Relaxed structures: Ir2Ni4In2C

One point defect at a time was put into Ir2Ni4In2C: C vacancy; In-on-Ir antisite. The perfect cell has 36 atoms. Its lattice was held, and the atoms relaxed.

Ir2Ni4In2C (P4/mmm), relaxed in r2SCAN+rVV10:
{"group": "P4/mmm", "cell": {"a": 3.941, "c": 7.366}, "sites": [["C", "1a", 0, 0, 0], ["In", "2h", 0.5, 0.5, 0.26], ["Ir", "2g", 0, 0, 0.2645], ["Ni", "2e", 0, 0.5, 0.5], ["Ni", "2f", 0, 0.5, 0]]}

A neutral C vacancy in Ir2Ni4In2C (P4/mmm), 36-atom cell, relaxed in r2SCAN:
{"group": "I4/mmm", "cell": {"a": 7.9, "c": 14.823}, "sites": [["C", "2b", 0, 0, 0.5], ["C", "4c", 0, 0.5, 0], ["In", "16m", 0.2463, 0.2463, 0.1287], ["Ir", "4e", 0, 0, 0.1226], ["Ir", "4e", 0, 0, 0.3689], ["Ir", "8g", 0, 0.5, 0.1332], ["Ni", "8i", 0, 0.2507, 0], ["Ni", "8j", 0, 0.2507, 0.5], ["Ni", "16n", 0, 0.2461, 0.2507]]}

A neutral C vacancy in Ir2Ni4In2C (P4/mmm), 36-atom cell, relaxed in PBEsol:
{"group": "I4/mmm", "cell": {"a": 7.855, "c": 14.805}, "sites": [["C", "2b", 0, 0, 0.5], ["C", "4c", 0, 0.5, 0], ["In", "16m", 0.2467, 0.2467, 0.1286], ["Ir", "4e", 0, 0, 0.1217], ["Ir", "4e", 0, 0, 0.3688], ["Ir", "8g", 0, 0.5, 0.1333], ["Ni", "8i", 0, 0.2513, 0], ["Ni", "8j", 0, 0.2506, 0.5], ["Ni", "16n", 0, 0.2457, 0.2504]]}

A neutral C vacancy in Ir2Ni4In2C (P4/mmm), 36-atom cell, relaxed in r2SCAN+rVV10:
{"group": "I4/mmm", "cell": {"a": 7.883, "c": 14.732}, "sites": [["C", "2b", 0, 0, 0.5], ["C", "4c", 0, 0.5, 0], ["In", "16m", 0.2465, 0.2465, 0.1286], ["Ir", "4e", 0, 0, 0.1225], ["Ir", "4e", 0, 0, 0.3683], ["Ir", "8g", 0, 0.5, 0.134], ["Ni", "8i", 0, 0.2508, 0], ["Ni", "8j", 0, 0.2508, 0.5], ["Ni", "16n", 0, 0.2457, 0.2505]]}

A neutral In-on-Ir antisite in Ir2Ni4In2C (P4/mmm), 36-atom cell, relaxed in r2SCAN:
{"group": "I4mm", "cell": {"a": 7.9, "c": 14.823}, "sites": [["C", "2a", 0, 0, 0.4995], ["C", "2a", 0, 0, 0.9891], ["C", "4b", 0, 0.5, 0.4992], ["In", "2a", 0, 0, 0.1504], ["In", "8c", 0.2434, 0.2434, 0.6296], ["In", "8c", 0.2489, 0.2489, 0.3702], ["Ir", "2a", 0, 0, 0.3687], ["Ir", "2a", 0, 0, 0.6311], ["Ir", "2a", 0, 0, 0.8596], ["Ir", "4b", 0, 0.5, 0.1294], ["Ir", "4b", 0, 0.5, 0.3697], ["Ni", "8d", 0, 0.2422, 0.0006], ["Ni", "8d", 0, 0.2499, 0.4997], ["Ni", "8d", 0, 0.2527, 0.7505], ["Ni", "8d", 0, 0.2612, 0.2508]]}

A neutral In-on-Ir antisite in Ir2Ni4In2C (P4/mmm), 36-atom cell, relaxed in PBEsol:
{"group": "I4mm", "cell": {"a": 7.855, "c": 14.805}, "sites": [["C", "2a", 0, 0, 0.4994], ["C", "2a", 0, 0, 0.9894], ["C", "4b", 0, 0.5, 0.4992], ["In", "2a", 0, 0, 0.1497], ["In", "8c", 0.2436, 0.2436, 0.6294], ["In", "8c", 0.2491, 0.2491, 0.3705], ["Ir", "2a", 0, 0, 0.3685], ["Ir", "2a", 0, 0, 0.6312], ["Ir", "2a", 0, 0, 0.86], ["Ir", "4b", 0, 0.5, 0.1295], ["Ir", "4b", 0, 0.5, 0.3696], ["Ni", "8d", 0, 0.2432, 0.0004], ["Ni", "8d", 0, 0.2498, 0.4998], ["Ni", "8d", 0, 0.2527, 0.7504], ["Ni", "8d", 0, 0.261, 0.2509]]}

A neutral In-on-Ir antisite in Ir2Ni4In2C (P4/mmm), 36-atom cell, relaxed in r2SCAN+rVV10:
{"group": "I4mm", "cell": {"a": 7.883, "c": 14.732}, "sites": [["C", "2a", 0, 0, 0.4996], ["C", "2a", 0, 0, 0.989], ["C", "4b", 0, 0.5, 0.4992], ["In", "2a", 0, 0, 0.1496], ["In", "8c", 0.2435, 0.2435, 0.6295], ["In", "8c", 0.249, 0.249, 0.3705], ["Ir", "2a", 0, 0, 0.3682], ["Ir", "2a", 0, 0, 0.6318], ["Ir", "2a", 0, 0, 0.8591], ["Ir", "4b", 0, 0.5, 0.1301], ["Ir", "4b", 0, 0.5, 0.369], ["Ni", "8d", 0, 0.2425, 0.0006], ["Ni", "8d", 0, 0.25, 0.4997], ["Ni", "8d", 0, 0.2528, 0.7505], ["Ni", "8d", 0, 0.26, 0.2508]]}
